Relaxed surfaces of GaMnCo (P3m1)

Miller indices refer to the conventional cell with roughly a = 4.1 Å, c = 5.1 Å. A slab's termination, or an adsorbate's site, needn't be the most stable one. Unless it was free, the lattice is the bulk crystal's, which may come from another functional.

A (11-20) slab (12 Co, 12 Ga and 12 Mn atoms, net moment 13.5 μB), relaxed in r2SCAN:
36
Lattice="5.07 0 0 0 7.1089 0 0 0 24.5408" pbc="T T F"
Ga 5.004 0.128 6.936
Mn 0.784 4.78 6.959
Mn 1.789 2.348 7.069
Ga 3.323 4.696 7.131
Co 2.486 7.041 7.141
Co 4.291 2.417 7.222
Ga 3.334 1.144 9.18
Mn 0.839 1.174 9.159
Co 2.546 3.526 9.205
Ga 0.012 3.608 9.189
Mn 1.744 5.896 9.166
Co 4.248 5.936 9.204
Mn 1.755 2.36 11.242
Co 4.254 2.366 11.236
Ga 3.35 4.732 11.247
Co 2.523 7.093 11.241
Ga 5.041 7.104 11.244
Mn 0.861 4.739 11.255
Mn 0.861 1.184 13.286
Ga 3.35 1.177 13.293
Co 2.523 3.539 13.3
Ga 5.041 3.55 13.297
Mn 1.755 5.914 13.298
Co 4.254 5.921 13.305
Co 4.248 2.382 15.337
Co 2.546 7.08 15.336
Ga 0.012 0.053 15.352
Mn 1.744 2.341 15.375
Mn 0.839 4.729 15.382
Ga 3.334 4.699 15.361
Co 4.291 5.971 17.319
Ga 3.323 1.141 17.41
Co 2.486 3.486 17.399
Mn 1.789 5.903 17.472
Mn 0.784 1.225 17.582
Ga 5.004 3.683 17.605

A (01-12) slab (10 Co, 10 Ga and 10 Mn atoms, net moment 10 μB), relaxed in r2SCAN with the first 6 atoms held:
30
Lattice="4.1043 0 0 0 8.7317 0 0 0 22.6147" pbc="T T F"
Co 2.052 1.416 11.321
Ga 0 2.853 11.347
Co 2.052 4.346 11.294
Ga 0 5.77 11.338
Mn 2.052 7.246 11.309
Mn 0 8.73 11.268
Mn 2.052 1.436 6.998
Ga 0 8.63 7.04
Mn 0 2.95 7.141
Ga 0 5.869 7.071
Co 2.052 4.456 7.24
Co 2.052 7.306 7.297
Ga 2.052 2.857 9.219
Mn 0 4.375 9.209
Mn 2.052 5.862 9.23
Ga 2.052 0.002 9.277
Co 0 1.452 9.253
Co 0 7.281 9.261
Co 0 7.22 13.312
Mn 0 1.395 13.407
Mn 2.052 2.918 13.387
Co 0 4.301 13.375
Ga 2.052 8.656 13.372
Ga 2.052 5.7 13.468
Co 2.052 1.372 15.372
Mn 0 5.838 15.351
Co 2.052 7.265 15.376
Ga 0 2.831 15.521
Ga 0 8.565 15.591
Mn 2.052 4.341 15.711

A (10-12) slab (10 Co, 10 Ga and 10 Mn atoms, net moment 10.4 μB), relaxed in r2SCAN with the first 10 atoms held:
30
Lattice="4.1043 0 0 0 8.7317 0 0 0 23.9407" pbc="T T F"
Mn 2.052 2.473 10.609
Ga 0 6.811 10.571
Ga 2.052 0.032 11.268
Co 0 4.41 11.286
Mn 0 2.028 12.026
Co 2.052 6.375 12
Ga 2.052 3.918 12.635
Mn 0 8.31 12.673
Co 2.052 1.516 13.349
Ga 0 5.87 13.332
Ga 2.052 5.946 7.243
Co 0 1.811 7.345
Mn 0 7.89 7.798
Co 2.052 3.353 7.965
Ga 2.052 0.878 8.305
Mn 0 5.342 8.41
Co 2.052 7.339 9.215
Ga 0 3.028 9.305
Co 0 0.547 9.902
Mn 2.052 4.939 9.949
Mn 2.052 7.803 14.023
Co 0 3.527 14.077
Ga 0 1.122 14.762
Mn 2.052 5.36 14.802
Co 0 7.309 15.396
Ga 2.052 2.892 15.614
Co 2.052 0.525 15.918
Mn 0 4.917 16.266
Ga 2.052 7.054 16.744
Mn 0 0.337 17.31

A (20-21) slab (14 Co, 14 Ga and 14 Mn atoms, net moment 15 μB), relaxed in r2SCAN with the first 16 atoms held:
42
Lattice="4.1043 0 0 2.0522 10.745 0 0 0 25.7227" pbc="T T F"
Ga 4.104 6.367 10.752
Co 4.104 0.032 11.043
Mn 2.052 4.472 11.344
Mn 4.104 8.803 11.606
Ga 4.104 2.403 11.874
Co 2.052 6.834 12.172
Ga 2.052 0.407 12.43
Co 4.104 4.816 12.72
Mn 2.052 9.257 13.021
Mn 2.052 2.843 13.283
Ga 4.104 7.188 13.551
Co 4.104 0.873 13.849
Ga 2.052 5.191 14.107
Co 4.104 9.601 14.397
Mn 4.104 3.296 14.698
Mn 2.052 7.627 14.961
Co 4.104 2.99 7.353
Ga 2.052 7.498 7.505
Ga 2.052 4.258 7.667
Mn 4.104 5.811 7.862
Mn 2.052 9.991 7.851
Co 2.052 1.882 8.024
Co 4.104 8.06 8.773
Ga 4.104 1.417 9.186
Co 2.052 6.001 9.383
Mn 4.104 10.463 9.575
Mn 4.104 3.994 9.724
Ga 2.052 8.469 10.124
Co 2.052 2.04 10.501
Ga 2.052 1.284 15.221
Co 4.104 5.666 15.485
Ga 2.052 10.023 15.726
Co 2.052 3.711 16.167
Mn 4.104 7.999 16.415
Mn 4.104 1.702 16.686
Ga 2.052 6.144 17.069
Co 4.104 10.493 17.115
Ga 4.104 4.134 17.344
Co 2.052 8.527 17.607
Mn 2.052 2.065 18.14
Ga 2.052 10.695 18.533
Mn 4.104 8.752 19.001

A (11-22) slab (14 Co, 14 Ga and 14 Mn atoms, net moment 13 μB), relaxed in r2SCAN with the first 14 atoms held:
42
Lattice="6.5231 0 0 0 7.1089 0 0 0 24.934" pbc="T T F"
Co 0.719 2.37 10.903
Mn 4.006 5.924 10.923
Ga 1.334 0 11.4
Co 4.612 3.554 11.414
Ga 5.244 1.185 11.925
Mn 2.018 4.739 11.954
Mn 2.715 2.37 12.518
Co 5.951 5.924 12.498
Co 3.321 0 13.009
Ga 0.043 3.554 12.995
Mn 0.727 1.185 13.549
Ga 3.953 4.739 13.52
Co 4.66 2.37 14.093
Mn 1.423 5.924 14.113
Mn 5.519 2.258 6.96
Ga 2.437 4.678 7.188
Mn 0.124 5.989 7.671
Co 3.206 2.43 7.888
Ga 4.081 0.077 8.011
Co 0.701 3.585 8.311
Mn 4.621 4.642 8.516
Ga 1.16 1.219 8.578
Co 2.048 6.019 9.251
Mn 5.348 2.345 9.407
Co 5.915 7.09 9.807
Ga 2.655 3.642 9.875
Mn 3.274 1.188 10.243
Ga 6.507 4.75 10.311
Ga 5.271 0.015 14.631
Co 2.08 3.568 14.624
Ga 2.709 1.165 15.109
Mn 5.95 4.714 15.191
Mn 0.147 2.326 15.584
Co 3.402 5.898 15.677
Co 0.72 7.097 16.24
Ga 3.908 3.577 16.424
Ga 1.464 4.774 16.833
Mn 4.828 1.206 16.978
Co 1.884 2.297 17.171
Mn 5.338 5.774 17.396
Co 6.15 3.358 17.596
Ga 2.649 0.025 17.677

A (22-41) slab (22 Co, 22 Ga and 22 Mn atoms, net moment 19.1 μB), relaxed in r2SCAN with the first 24 atoms held:
66
Lattice="7.1089 0 0 3.5545 10.3457 0 0 0 25.1621" pbc="T T F"
Mn 1.185 0.489 10.666
Co 3.554 1.254 10.821
Ga 5.924 2.051 10.982
Co 1.185 2.943 11.163
Ga 3.554 3.717 11.32
Mn 5.924 4.581 11.494
Mn 8.294 5.459 11.672
Co 3.554 6.223 11.827
Ga 5.924 7.02 11.988
Co 8.294 7.912 12.168
Ga 3.554 8.687 12.325
Mn 5.924 9.55 12.5
Mn 4.739 0.082 12.678
Co 7.109 0.847 12.832
Ga 2.37 1.643 12.994
Co 4.739 2.535 13.174
Ga 7.109 3.31 13.331
Mn 2.37 4.174 13.506
Mn 4.739 5.052 13.683
Co 7.109 5.816 13.838
Ga 2.37 6.613 13.999
Co 4.739 7.505 14.18
Ga 7.109 8.28 14.337
Mn 9.479 9.143 14.511
Ga 3.362 4.813 7.079
Co 8.288 3.748 7.382
Mn 5.839 5.158 7.404
Mn 8.315 6.281 7.601
Co 3.609 7.239 7.858
Ga 6.029 7.75 7.935
Ga 3.401 9.709 8.047
Co 8.275 8.738 8.335
Mn 5.933 10.275 8.284
Mn 4.811 1.023 8.513
Co 7.238 1.73 8.764
Ga 2.484 2.399 8.953
Co 4.691 3.46 9.185
Ga 7.072 4.123 9.36
Mn 2.412 4.952 9.465
Mn 4.744 5.956 9.626
Co 7.143 6.617 9.828
Ga 9.491 7.408 9.997
Co 4.693 8.33 10.146
Ga 7.02 9.104 10.346
Mn 9.432 9.943 10.409
Mn 4.777 10.014 14.717
Co 3.605 0.447 14.86
Ga 5.952 1.263 14.992
Co 1.17 2.108 15.181
Ga 3.505 2.974 15.331
Mn 5.93 3.788 15.573
Mn 8.36 4.632 15.643
Co 3.614 5.501 15.842
Ga 5.988 6.275 16.041
Co 8.312 7.134 16.136
Ga 3.52 8.005 16.521
Mn 5.99 8.747 16.684
Mn 8.413 9.678 16.812
Co 0.149 0.231 16.851
Ga 2.53 0.915 17.074
Co 4.798 1.919 17.057
Ga 7.085 2.587 17.629
Mn 2.485 3.399 17.726
Co 7.322 5.033 17.728
Mn 4.871 4.467 17.806
Ga 2.379 5.974 17.884

A (21-30) slab (16 Co, 16 Ga and 16 Mn atoms, net moment 15.3 μB), relaxed in r2SCAN with the first 20 atoms held:
48
Lattice="5.07 0 0 0 10.859 0 0 0 24.5799" pbc="T T F"
Co 2.525 4.654 10.275
Ga 5.039 4.654 10.275
Mn 0.849 2.327 10.723
Ga 3.338 2.327 10.723
Mn 1.745 0 11.17
Co 4.248 0 11.17
Co 2.525 8.532 11.618
Ga 5.039 8.532 11.618
Mn 0.849 6.205 12.066
Ga 3.338 6.205 12.066
Mn 1.745 3.878 12.514
Co 4.248 3.878 12.514
Co 2.525 1.551 12.962
Ga 5.039 1.551 12.962
Mn 0.849 10.083 13.409
Ga 3.338 10.083 13.409
Mn 1.745 7.756 13.857
Co 4.248 7.756 13.857
Co 2.525 5.43 14.305
Ga 5.039 5.43 14.305
Mn 1.835 9.973 7.092
Ga 0.202 7.662 7.439
Co 4.312 9.887 7.499
Co 2.743 7.602 7.608
Mn 0.895 5.237 7.911
Ga 3.438 5.261 8.026
Mn 2.003 2.962 8.363
Ga 0.395 0.912 8.508
Co 4.455 3.079 8.662
Co 2.938 0.664 8.893
Mn 0.816 9.338 9.344
Ga 3.313 9.178 9.493
Mn 1.733 6.95 9.768
Co 4.24 6.956 9.841
Mn 0.847 3.083 14.8
Ga 3.339 3.082 14.76
Co 4.288 0.791 15.142
Mn 1.794 0.752 15.201
Co 2.477 9.253 15.726
Ga 4.999 9.322 15.699
Ga 3.318 6.928 16.119
Mn 0.793 7.003 16.255
Co 4.272 4.669 16.484
Mn 1.778 4.653 16.611
Co 2.506 2.318 16.991
Ga 5.03 2.482 17.207
Ga 3.448 0.075 17.343
Mn 0.937 0.06 17.484

A (21-30) slab (16 Co, 16 Ga and 16 Mn atoms, net moment 16.5 μB), relaxed in r2SCAN with the first 20 atoms held:
48
Lattice="5.07 0 0 0 10.859 0 0 0 24.5799" pbc="T T F"
Mn 1.745 3.103 10.275
Co 4.248 3.103 10.275
Co 2.525 0.776 10.723
Ga 5.039 0.776 10.723
Mn 0.849 9.308 11.17
Ga 3.338 9.308 11.17
Mn 1.745 6.981 11.618
Co 4.248 6.981 11.618
Co 2.525 4.654 12.066
Ga 5.039 4.654 12.066
Mn 0.849 2.327 12.514
Ga 3.338 2.327 12.514
Mn 1.745 0 12.962
Co 4.248 0 12.962
Co 2.525 8.532 13.409
Ga 5.039 8.532 13.409
Mn 0.849 6.205 13.857
Ga 3.338 6.205 13.857
Mn 1.745 3.878 14.305
Co 4.248 3.878 14.305
Mn 0.653 8.732 7.098
Ga 3.242 8.5 7.202
Mn 1.709 6.221 7.53
Co 4.2 6.239 7.668
Ga 4.984 3.932 7.822
Co 2.455 3.829 8.047
Mn 0.767 1.475 8.324
Ga 3.319 1.521 8.495
Mn 1.889 10.11 8.858
Co 4.351 10.093 8.953
Co 2.51 7.745 9.421
Ga 5.044 7.754 9.399
Mn 0.823 5.405 9.795
Ga 3.316 5.384 9.834
Co 2.511 1.537 14.745
Ga 5.059 1.599 14.763
Ga 3.377 10.088 15.079
Mn 0.888 10.084 15.2
Co 4.276 7.784 15.668
Mn 1.797 7.713 15.757
Co 2.675 5.306 16.084
Ga 0.098 5.597 16.255
Ga 3.345 2.958 16.614
Mn 0.805 3.146 16.723
Co 4.322 0.657 16.91
Mn 1.82 0.686 17.084
Co 2.996 9.316 17.27
Ga 0.418 9.201 17.547

A (01-11) slab (16 Co, 16 Ga and 16 Mn atoms, net moment 15 μB), relaxed in r2SCAN with the first 18 atoms held:
48
Lattice="6.5231 0 0 2.5824 7.7919 0 0 0 25.9218" pbc="T T F"
Ga 2.527 3.486 11.076
Ga 3.819 7.382 11.076
Co 3.235 1.09 11.524
Co 4.526 4.986 11.524
Ga 5.141 2.62 12.04
Ga 6.432 6.516 12.04
Mn 5.825 0.231 12.505
Mn 7.116 4.127 12.505
Mn 1.289 1.735 12.961
Mn 2.581 5.631 12.961
Co 3.187 3.268 13.483
Co 4.478 7.164 13.483
Ga 3.819 0.896 13.987
Ga 5.11 4.792 13.987
Co 5.817 2.396 14.435
Co 7.109 6.292 14.435
Ga 6.432 0.03 14.951
Ga 7.723 3.926 14.951
Mn 5.366 6.897 7.196
Co 4.709 0.632 7.839
Co 5.968 4.499 7.82
Ga 7.865 6.049 8.043
Ga 6.634 2.14 8.084
Co 1.896 3.725 8.733
Co 3.185 7.584 8.677
Ga 2.505 1.337 8.877
Ga 3.798 5.237 8.859
Mn 4.51 2.836 9.414
Mn 5.825 6.717 9.582
Mn 5.249 0.427 10.132
Mn 6.529 4.315 10.125
Co 0.65 1.946 10.573
Co 8.449 5.844 10.577
Mn 1.832 1.559 15.537
Mn 3.911 2.982 15.808
Mn 3.237 5.42 15.823
Mn 5.232 6.972 15.825
Co 4.517 0.682 16.349
Co 5.754 4.532 16.43
Ga 7.483 6.094 16.922
Ga 6.286 2.255 17.084
Co 1.807 3.665 17.268
Co 3.149 7.665 17.286
Ga 2.537 1.28 18.01
Mn 4.114 3.446 18.218
Mn 5.133 6.383 18.225
Mn 4.979 0.331 18.712
Ga 2.732 5.624 18.653

A (22-41) slab (22 Co, 22 Ga and 22 Mn atoms, net moment 21.3 μB), relaxed in r2SCAN with the first 24 atoms held:
66
Lattice="7.1089 0 0 3.5545 10.3457 0 0 0 25.165" pbc="T T F"
Co 4.739 8.319 10.654
Ga 7.109 9.094 10.81
Mn 9.479 9.957 10.985
Mn 1.185 0.489 11.163
Co 3.554 1.254 11.318
Ga 5.924 2.051 11.479
Co 1.185 2.943 11.659
Ga 3.554 3.717 11.816
Mn 5.924 4.581 11.991
Mn 8.294 5.459 12.168
Co 3.554 6.223 12.323
Ga 5.924 7.02 12.484
Co 8.294 7.912 12.665
Ga 3.554 8.687 12.822
Mn 5.924 9.55 12.996
Mn 4.739 0.082 13.174
Co 7.109 0.847 13.329
Ga 2.37 1.643 13.49
Co 4.739 2.535 13.671
Ga 7.109 3.31 13.827
Mn 2.37 4.174 14.002
Mn 4.739 5.052 14.18
Co 7.109 5.816 14.335
Ga 2.37 6.613 14.496
Ga 2.989 5.277 6.998
Mn 1.234 1.453 7.164
Ga 6.01 2.715 7.466
Co 3.558 3.089 7.598
Co 8.255 3.754 7.762
Mn 5.523 5.209 7.798
Mn 8.108 6.377 8.054
Co 3.469 7.156 8.356
Ga 5.861 7.733 8.412
Ga 3.336 9.644 8.54
Co 8.182 8.689 8.729
Mn 5.88 10.215 8.865
Mn 4.711 0.924 8.997
Co 7.104 1.633 9.339
Ga 2.342 2.349 9.536
Co 4.733 3.327 9.678
Ga 7.047 4.17 9.799
Mn 2.433 4.943 9.762
Mn 4.739 5.891 10.138
Co 7.107 6.629 10.333
Ga 9.49 7.397 10.502
Co 4.707 7.506 14.683
Ga 7.069 8.321 14.863
Mn 9.513 9.108 15.065
Mn 4.79 10.026 15.178
Co 3.594 0.484 15.38
Ga 5.988 1.221 15.452
Co 1.181 2.141 15.592
Ga 3.452 2.967 15.86
Mn 5.853 3.775 16.143
Co 3.628 5.515 16.315
Mn 8.332 4.617 16.406
Ga 5.959 6.274 16.527
Co 8.285 7.145 16.647
Ga 3.463 7.815 17.128
Mn 5.904 8.781 17.194
Mn 8.371 9.656 17.327
Co 3.716 10.341 17.318
Co 4.872 1.859 17.487
Ga 2.484 1.053 17.577
Ga 7.221 2.34 17.817
Mn 3.844 4.065 18.196

A (31-40) slab (22 Co, 22 Ga and 22 Mn atoms, net moment 22.3 μB), relaxed in r2SCAN with the first 26 atoms held:
66
Lattice="5.07 0 0 0 14.7984 0 0 0 24.7955" pbc="T T F"
Mn 0.849 2.846 10.426
Ga 3.338 2.846 10.426
Co 2.525 9.107 10.755
Ga 5.039 9.107 10.755
Mn 1.745 0.569 11.083
Co 4.248 0.569 11.083
Mn 0.849 6.83 11.412
Ga 3.338 6.83 11.412
Co 2.525 13.091 11.741
Ga 5.039 13.091 11.741
Mn 1.745 4.553 12.069
Co 4.248 4.553 12.069
Mn 0.849 10.814 12.398
Ga 3.338 10.814 12.398
Co 2.525 2.277 12.726
Ga 5.039 2.277 12.726
Mn 1.745 8.538 13.055
Co 4.248 8.538 13.055
Mn 0.849 0 13.384
Ga 3.338 0 13.384
Co 2.525 6.261 13.712
Ga 5.039 6.261 13.712
Mn 1.745 12.522 14.041
Co 4.248 12.522 14.041
Mn 0.849 3.984 14.369
Ga 3.338 3.984 14.369
Mn 1.683 14.204 7.063
Mn 0.662 5.895 7.411
Ga 3.249 5.678 7.526
Co 4.163 14.095 7.486
Ga 0.117 11.893 7.628
Co 2.648 11.907 7.81
Mn 1.76 3.436 8.051
Co 4.232 3.505 8.206
Mn 0.772 9.492 8.277
Ga 0.143 1.281 8.448
Ga 3.325 9.609 8.472
Co 2.665 1.116 8.743
Mn 1.893 7.396 9.06
Co 4.352 7.406 9.133
Mn 0.772 13.718 9.375
Ga 3.267 13.623 9.576
Co 2.524 5.12 9.814
Ga 5.061 5.135 9.796
Mn 1.685 11.362 10.03
Co 4.196 11.391 10.089
Co 2.516 10.234 14.691
Ga 5.058 10.294 14.69
Mn 1.794 1.707 15.032
Co 4.281 1.724 14.967
Ga 3.362 7.972 15.237
Mn 0.87 7.993 15.348
Ga 4.988 14.225 15.749
Co 2.456 14.163 15.762
Co 4.243 5.745 16.032
Mn 1.761 5.717 16.09
Ga 3.354 11.859 16.389
Mn 0.833 11.949 16.532
Co 2.652 3.419 16.675
Ga 0.092 3.672 16.867
Co 4.332 9.58 16.923
Mn 1.839 9.594 17.109
Ga 3.4 1.15 17.208
Mn 0.879 1.264 17.342
Co 2.997 7.399 17.494
Ga 0.417 7.34 17.777

A (21-32) slab (18 Co, 18 Ga and 18 Mn atoms, net moment 15.6 μB), relaxed in r2SCAN with the first 18 atoms held:
54
Lattice="6.5231 0 0 -1.3582 9.5521 0 0 0 24.5526" pbc="T T F"
Co 0.572 4.1 10.701
Mn -0.132 8.889 10.716
Mn 4.505 2.855 11.088
Ga 3.862 7.611 11.066
Co 1.911 1.612 11.477
Ga 1.249 6.379 11.467
Co 5.804 0.389 11.888
Mn 5.1 5.179 11.903
Ga 2.57 3.901 12.253
Mn 1.855 8.696 12.275
Ga -0.043 2.668 12.654
Co -0.739 7.454 12.664
Mn 3.808 1.468 13.09
Co 3.154 6.23 13.075
Ga 1.279 0.19 13.441
Mn 0.564 4.986 13.462
Ga 3.831 8.51 13.841
Co 4.493 3.743 13.851
Mn 2.608 2.843 7.033
Mn -0.075 0.981 7.168
Co -0.481 5.63 7.428
Ga 2.652 9.216 7.609
Ga -0.137 8.028 7.747
Co 0.31 3.33 8.078
Mn 3.799 6.8 8.216
Co 4.464 1.861 8.464
Ga 1.553 5.381 8.633
Mn 1.981 0.743 8.655
Ga 4.655 4.217 8.768
Co 4.521 9.026 9.106
Co 1.841 7.768 9.441
Mn 2.427 3.09 9.552
Mn -0.696 6.447 9.768
Ga 0.002 1.748 9.914
Ga 3.866 0.487 10.338
Co 3.222 5.367 10.327
Co 1.868 2.488 14.2
Mn 1.17 7.34 14.295
Ga 5.157 6.068 14.625
Mn 5.754 1.307 14.698
Co 3.173 0.094 15.098
Ga 2.572 4.765 15.06
Mn -0.046 3.637 15.391
Co -0.842 8.46 15.428
Ga 3.732 2.358 15.95
Mn 3.129 7.103 16.002
Co 0.601 5.87 16.204
Ga 1.228 1.19 16.387
Co 4.606 4.585 16.577
Mn 3.753 9.542 16.807
Ga 1.05 8.198 16.902
Co 5.809 2.529 17.308
Mn 1.776 3.725 17.327
Ga 5.277 6.848 17.352
